Relaxed surfaces of WSe2MoS2 (P-6m2)

Miller indices refer to the conventional cell with roughly a = 3.2 Å, c = 12.2 Å. A slab's termination, or an adsorbate's site, needn't be the most stable one. Unless it was free, the lattice is the bulk crystal's, which may come from another functional.

A (0001) slab (1 Mo, 2 S, 2 Se and 1 W atoms), relaxed in r2SCAN+rVV10 with the first 2 atoms held:
6
Lattice="3.2361 0 0 -1.6181 2.8026 0 0 0 24.3555" pbc="T T F"
S 0 1.868 10.443
Se 1.618 0.934 13.608
S 0 1.868 7.371
Mo 1.618 0.934 8.906
W 0 1.868 15.297
Se 1.618 0.934 16.985

A (11-28) slab (10 Mo, 20 S, 20 Se and 10 W atoms), relaxed in r2SCAN+rVV10:
60
Lattice="5.6052 0 0 0 18.1908 0 0 0 27.3749" pbc="T T F"
Se 0.898 6.808 7.139
S 4.73 15.787 7.582
Se 3.661 5.423 8.306
W 4.833 7.581 8.724
S 1.906 14.598 8.716
Mo 0.77 16.697 8.868
W 1.969 6.81 9.497
Se 0.895 9.172 9.489
Se 0.931 4.453 9.588
S 4.678 13.547 9.833
Mo 3.686 15.768 9.778
S 4.724 17.969 9.782
Se 3.736 3.195 10.743
W 4.584 5.585 10.725
Se 3.66 8.002 10.877
S 1.886 12.366 10.937
Mo 0.973 14.584 10.939
S 1.907 16.807 10.967
Se 0.931 2.044 11.914
W 1.875 4.384 11.939
Se 0.928 6.731 11.854
S 4.684 11.241 12.019
Mo 3.741 13.448 12.046
S 4.677 15.663 12.003
Se 3.729 0.867 13.099
W 4.656 3.223 13.101
Se 3.738 5.583 13.114
S 1.877 10.096 13.122
Mo 0.938 12.31 13.141
S 1.883 14.52 13.16
S 4.685 8.964 14.215
Mo 3.741 11.174 14.233
W 1.854 2.07 14.274
Se 0.927 4.426 14.276
S 4.68 13.388 14.253
Se 0.935 17.901 14.261
Mo 0.939 10.036 15.329
W 4.678 0.91 15.436
S 1.874 7.821 15.372
S 1.881 12.243 15.356
Se 3.734 3.25 15.461
Se 3.731 16.753 15.521
S 4.709 6.677 16.408
Mo 3.775 8.9 16.435
S 4.689 11.118 16.438
Se 0.858 15.482 16.498
Se 0.934 2.098 16.632
W 1.782 17.899 16.65
S 1.876 9.937 17.542
S 1.921 5.515 17.593
Mo 0.884 7.716 17.597
Se 3.733 0.841 17.787
Se 3.698 14.313 17.886
W 4.772 16.674 17.878
Mo 3.572 6.787 18.507
S 4.708 8.886 18.659
W 2.03 15.903 18.651
Se 0.859 18.061 19.069
S 1.928 7.697 19.793
Se 3.701 16.676 20.236

A (10-15) slab (6 Mo, 12 S, 12 Se and 6 W atoms), relaxed in r2SCAN+rVV10 with the first 12 atoms held:
36
Lattice="3.2361 0 0 1.6181 18.9659 0 0 0 24.992" pbc="T T F"
Se 3.236 1.953 11.147
Mo 1.618 13.609 11.451
S 1.618 11.193 11.574
W 1.618 3.781 11.765
Se 1.618 6.299 11.754
S 3.236 15.335 11.956
Se 3.236 18.848 13.036
Mo 3.236 11.538 13.339
S 3.236 9.122 13.463
Se 3.236 4.229 13.643
W 3.236 1.71 13.654
S 1.618 13.264 13.845
Se 1.618 9.807 6.658
Se 3.236 6.285 7.276
S 1.618 0.223 7.436
S 1.618 15.285 7.773
Mo 1.618 17.599 7.91
W 1.618 8.013 8.081
Se 1.618 4.096 9.244
Mo 3.236 15.612 9.578
S 3.236 13.22 9.694
W 3.236 5.93 9.857
Se 3.236 8.53 9.905
S 1.618 17.385 10.152
Se 1.618 16.636 14.847
Mo 1.618 9.538 15.195
S 1.618 7.069 15.306
Se 1.618 2.094 15.558
W 3.236 18.526 15.558
S 3.236 11.248 15.723
Mo 3.236 7.526 17.016
W 1.618 16.476 17.211
Se 1.618 18.897 17.505
S 1.618 9.195 17.642
Se 3.236 14.775 17.859
S 3.236 5.924 18.386

A (10-13) slab (10 Mo, 20 S, 20 Se and 10 W atoms), relaxed in r2SCAN+rVV10 with the first 22 atoms held:
60
Lattice="6.4723 0 0 1.6181 15.2981 0 0 0 26.4468" pbc="T T F"
Se 1.618 12.602 12.053
Se 4.854 12.602 12.053
Mo 1.618 2.772 12.295
Mo 4.854 2.772 12.295
S 3.236 4.569 12.359
S 6.472 4.569 12.359
Se 3.236 8.24 12.538
Se 6.472 8.24 12.538
W 1.618 10.164 12.686
W 4.854 10.164 12.686
S 1.618 0.461 13.012
S 4.854 0.461 13.012
Se 3.236 11.061 14.394
Se 6.472 11.061 14.394
Mo 3.236 1.231 14.637
Mo 6.472 1.231 14.637
S 1.618 3.028 14.701
S 4.854 3.028 14.701
Se 1.618 6.699 14.879
Se 4.854 6.699 14.879
W 3.236 8.624 15.027
W 6.472 8.624 15.027
S 6.47 6.753 6.282
Se 3.237 14.497 6.436
S 3.233 6.463 6.764
Se 6.472 11.615 7.665
Mo 1.329 5.693 7.836
Mo 5.139 5.692 7.837
Se 3.237 11.253 7.803
W 1.858 13.295 8.095
W 4.614 13.295 8.094
S 1.596 3.464 8.304
S 4.874 3.464 8.305
Se 6.472 14.307 9.505
Se 3.237 14.293 9.894
Mo 6.473 4.241 10.013
Mo 3.235 4.289 9.966
S 1.588 6.126 10.064
S 4.882 6.125 10.063
Se 1.593 9.865 10.172
Se 4.88 9.865 10.172
W 3.236 11.797 10.268
W 6.472 11.807 10.287
S 3.235 2.003 10.677
S 6.473 1.955 10.701
S 4.859 14.127 15.243
S 1.619 14.189 15.384
Se 1.607 9.479 16.791
Se 4.866 9.48 16.791
Mo 3.388 15 16.867
Mo 6.326 15.003 16.867
S 6.475 1.392 17.09
S 3.237 1.547 17.098
Se 3.236 5.134 17.233
W 1.634 7.046 17.342
W 4.838 7.046 17.343
S 3.282 13.756 18.565
S 6.435 13.76 18.567
Se 6.472 5.952 18.761
Se 3.236 7.835 19.091

A (10-13) slab (10 Mo, 20 S, 20 Se and 10 W atoms), relaxed in r2SCAN+rVV10 with the first 22 atoms held:
60
Lattice="6.4723 0 0 1.6181 15.2981 0 0 0 26.4468" pbc="T T F"
Se 1.618 12.602 12.053
Se 4.854 12.602 12.053
Mo 1.618 2.772 12.295
Mo 4.854 2.772 12.295
S 3.236 4.569 12.359
S 6.472 4.569 12.359
Se 3.236 8.24 12.538
Se 6.472 8.24 12.538
W 1.618 10.164 12.686
W 4.854 10.164 12.686
S 1.618 0.461 13.012
S 4.854 0.461 13.012
Se 3.236 11.061 14.394
Se 6.472 11.061 14.394
Mo 3.236 1.231 14.637
Mo 6.472 1.231 14.637
S 1.618 3.028 14.701
S 4.854 3.028 14.701
Se 1.618 6.699 14.879
Se 4.854 6.699 14.879
W 3.236 8.624 15.027
W 6.472 8.624 15.027
S 6.473 5.685 6.195
Se 3.236 14.497 6.433
S 3.236 7.218 7.232
Se 6.472 11.611 7.67
Mo 1.621 5.691 7.82
Mo 4.851 5.692 7.82
Se 3.236 11.257 7.799
W 1.855 13.296 8.091
W 4.617 13.296 8.09
S 1.658 3.45 8.337
S 4.813 3.451 8.337
Se 6.472 14.299 9.509
Se 3.236 14.289 9.887
Mo 6.473 4.245 9.98
Mo 3.235 4.279 10
S 1.576 6.099 10.074
S 4.896 6.098 10.074
Se 1.594 9.861 10.171
Se 4.878 9.861 10.171
W 3.236 11.791 10.273
W 6.472 11.803 10.287
S 3.235 1.98 10.694
S 6.473 1.965 10.693
S 4.857 14.128 15.245
S 1.617 14.19 15.387
Se 1.608 9.478 16.789
Se 4.864 9.479 16.789
Mo 3.386 15.002 16.868
Mo 6.323 15.003 16.87
S 6.473 1.393 17.091
S 3.236 1.55 17.099
Se 3.236 5.126 17.234
W 1.644 7.043 17.344
W 4.829 7.044 17.344
S 3.281 13.76 18.566
S 6.432 13.763 18.57
Se 6.472 5.949 18.749
Se 3.236 7.831 19.098
